Relaxed surfaces of CdAgGaTe3 (C2221)

Miller indices refer to the conventional cell with roughly a = 18.6 Å, b = 6.4 Å, c = 6.4 Å. A slab's termination, or an adsorbate's site, needn't be the most stable one. Unless it was free, the lattice is the bulk crystal's, which may come from another functional.

A (310) slab (6 Ag, 6 Cd, 6 Ga and 18 Te atoms), relaxed in r2SCAN+rVV10:
36
Lattice="6.3284 0 0 0 13.4024 0 0 0 25.7023" pbc="T T F"
Te 4.834 10.043 6.762
Te 4.919 0.857 7.119
Te 4.441 5.433 7.197
Ga 5.975 12.003 7.829
Ag 5.758 7.753 7.915
Cd 5.977 3.308 8.041
Ag 3.565 9.651 9.175
Cd 3.187 0.819 9.348
Te 1.649 11.868 9.447
Ga 3.243 5.461 9.485
Te 1.658 7.574 9.544
Te 1.81 3.233 9.737
Te 4.802 5.386 11.641
Te 4.957 9.65 11.597
Ga 0.112 7.475 11.686
Te 4.686 0.81 11.792
Ag 6.299 3.053 11.839
Cd 0.138 12.034 11.861
Cd 3.303 9.59 13.841
Ag 3.135 5.168 13.864
Te 1.522 7.412 13.911
Ga 3.277 0.747 14.016
Te 1.638 2.835 14.061
Te 1.793 11.974 14.105
Te 4.974 4.988 15.965
Te 4.822 0.648 16.158
Ga 0.079 2.76 16.217
Te 4.813 9.756 16.255
Cd 0.023 7.403 16.355
Ag 0.401 11.973 16.528
Cd 2.813 4.914 17.661
Ag 2.594 0.469 17.788
Ga 2.811 9.621 17.873
Te 1.277 2.788 18.505
Te 1.755 7.364 18.584
Te 1.67 11.581 18.94

A (310) slab (6 Ag, 6 Cd, 6 Ga and 18 Te atoms), relaxed in r2SCAN+rVV10:
36
Lattice="6.3284 0 0 0 13.4024 0 0 0 25.7619" pbc="T T F"
Te 1.427 12.032 6.868
Te 1.743 3.252 6.982
Te 1.494 7.405 7.357
Cd 2.747 0.797 7.85
Ag 2.691 9.86 7.878
Ga 2.815 5.293 8.042
Ag 0.263 2.96 9.303
Cd 0.272 11.973 9.372
Ga 6.319 7.479 9.512
Te 4.912 9.67 9.476
Te 4.89 5.228 9.561
Te 4.804 0.819 9.701
Te 1.667 2.843 11.744
Te 1.522 7.367 11.657
Cd 3.212 9.626 11.708
Ag 3.2 5.15 11.779
Te 1.748 12.023 11.8
Ga 3.303 0.757 11.867
Ga 0.138 2.818 13.895
Te 4.832 0.732 14.018
Te 4.912 4.955 13.962
Ag 0.036 11.828 13.983
Cd 0.048 7.352 14.054
Te 4.686 9.611 14.105
Te 1.64 2.757 16.061
Ga 3.155 9.499 16.25
Te 1.726 11.75 16.201
Te 1.748 7.309 16.286
Cd 3.436 5.005 16.39
Ag 3.427 0.616 16.459
Ga 5.979 11.685 17.72
Cd 5.911 2.779 17.912
Ag 5.855 7.118 17.884
Te 4.658 9.573 18.405
Te 4.908 0.324 18.78
Te 4.591 4.947 18.894

A (011) slab (10 Ag, 10 Cd, 10 Ga and 30 Te atoms), relaxed in r2SCAN+rVV10:
60
Lattice="9.031 0 0 0 18.5716 0 0 0 23.6415" pbc="T T F"
Te 6.586 2.95 6.693
Te 2.365 9.354 6.734
Te 1.991 15.544 7.035
Te 6.794 15.65 7.16
Te 2.166 2.918 7.443
Te 6.636 9.184 7.368
Cd 8.699 4.139 7.905
Cd 4.586 4.289 7.946
Ag 0.125 10.284 7.943
Ga 4.365 10.365 7.873
Ag 4.332 16.639 7.915
Ga 8.971 16.75 7.959
Ag 2.119 8.236 9.241
Ag 6.596 1.939 9.255
Te 8.915 6.43 9.472
Te 4.379 12.362 9.502
Cd 6.667 14.039 9.452
Cd 2.16 14.12 9.451
Te 8.874 0.175 9.591
Te 4.416 6.482 9.627
Ga 6.691 7.834 9.613
Te 4.373 0.157 9.669
Ga 2.133 1.537 9.652
Te 8.955 12.389 9.672
Te 2.039 3.089 11.825
Te 6.668 3.089 11.817
Cd 4.354 4.71 11.821
Cd 8.869 4.878 11.821
Te 1.991 9.343 11.828
Te 6.716 9.343 11.813
Ag 4.354 10.811 11.821
Ga 8.869 10.904 11.821
Te 2.229 15.648 11.84
Te 6.479 15.648 11.801
Ag 8.869 17.073 11.821
Ga 4.354 17.219 11.821
Te 4.335 0.157 13.972
Ga 6.574 1.537 13.99
Te 4.292 6.482 14.015
Ga 2.016 7.834 14.029
Te 8.784 12.389 13.969
Te 8.864 0.175 14.05
Te 4.328 12.362 14.139
Te 8.823 6.43 14.169
Cd 2.04 14.039 14.189
Cd 6.547 14.12 14.191
Ag 2.111 1.939 14.386
Ag 6.589 8.236 14.4
Cd 0.008 4.139 15.736
Cd 4.122 4.289 15.695
Ag 8.582 10.284 15.699
Ag 4.376 16.639 15.726
Ga 8.767 16.75 15.683
Ga 4.343 10.365 15.768
Te 6.541 2.918 16.198
Te 2.072 9.184 16.273
Te 1.913 15.65 16.482
Te 6.716 15.544 16.606
Te 2.121 2.95 16.948
Te 6.343 9.354 16.908

A (100) slab (4 Ag, 4 Cd, 4 Ga and 12 Te atoms), relaxed in r2SCAN+rVV10:
24
Lattice="6.3284 0 0 0 6.4428 0 0 0 32.7315" pbc="T T F"
Te 4.321 1.736 8.643
Te 2.007 4.707 8.643
Cd 0 0 8.792
Ag 0 3.221 9.993
Ga 3.164 0 10.274
Te 1.522 1.518 11.704
Te 4.806 4.925 11.704
Ga 0 0 13.224
Ag 3.164 3.221 13.181
Te 4.835 1.586 14.694
Te 1.494 4.857 14.694
Cd 3.164 0 16.295
Cd 0 3.221 16.436
Te 1.671 1.636 18.038
Te 4.658 4.807 18.038
Ga 3.164 3.221 19.508
Ag 0 0 19.551
Te 4.687 1.703 21.027
Te 1.642 4.74 21.027
Ga 0 3.221 22.458
Ag 3.164 0 22.739
Cd 3.164 3.221 23.939
Te 1.157 1.486 24.088
Te 5.172 4.957 24.088

A (510) slab (8 Ag, 8 Cd, 8 Ga and 24 Te atoms), relaxed in r2SCAN+rVV10:
48
Lattice="6.3284 0 0 0 18.592 0 0 0 28.6724" pbc="T T F"
Te 4.289 4.551 7.679
Te 4.84 9.047 8.268
Cd 6.232 3.075 8.768
Ag 5.728 6.55 8.931
Te 2 1.537 9.375
Te 4.934 13.086 9.554
Ga 5.986 10.731 9.724
Ga 3.114 3.849 9.921
Te 1.627 5.975 10.463
Ag 3.552 8.101 10.514
Te 4.502 17.5 10.73
Cd 6.023 15.226 11.034
Ag 6.328 0.936 11.274
Te 1.659 10.207 11.262
Cd 3.203 12.524 11.72
Te 4.835 3.305 11.901
Ga 0.073 5.361 12.502
Te 1.864 14.802 12.655
Te 4.91 7.494 12.882
Ga 3.316 17.041 12.993
Te 1.571 0.348 13.551
Cd 0.103 9.763 13.606
Ag 3.167 2.558 14.041
Te 4.719 11.942 14.076
Te 1.555 4.762 14.597
Ag 0.003 14.146 14.632
Cd 3.267 6.941 15.066
Te 4.736 16.357 15.121
Ga 0.152 18.255 15.679
Te 1.746 9.21 15.791
Te 5.028 1.902 16.018
Ga 3.238 11.343 16.17
Te 1.671 13.4 16.772
Cd 0.038 4.181 16.953
Te 4.823 6.497 17.41
Ag 3.163 15.768 17.398
Cd 2.859 1.478 17.639
Te 1.338 17.796 17.942
Ag 0.387 8.603 18.158
Te 4.791 10.729 18.209
Ga 6.278 12.855 18.751
Ga 2.822 5.973 18.949
Te 1.77 3.618 19.119
Te 5.164 15.167 19.297
Ag 2.564 10.154 19.741
Cd 3.068 13.629 19.904
Te 1.676 7.658 20.405
Te 1.125 12.153 20.993
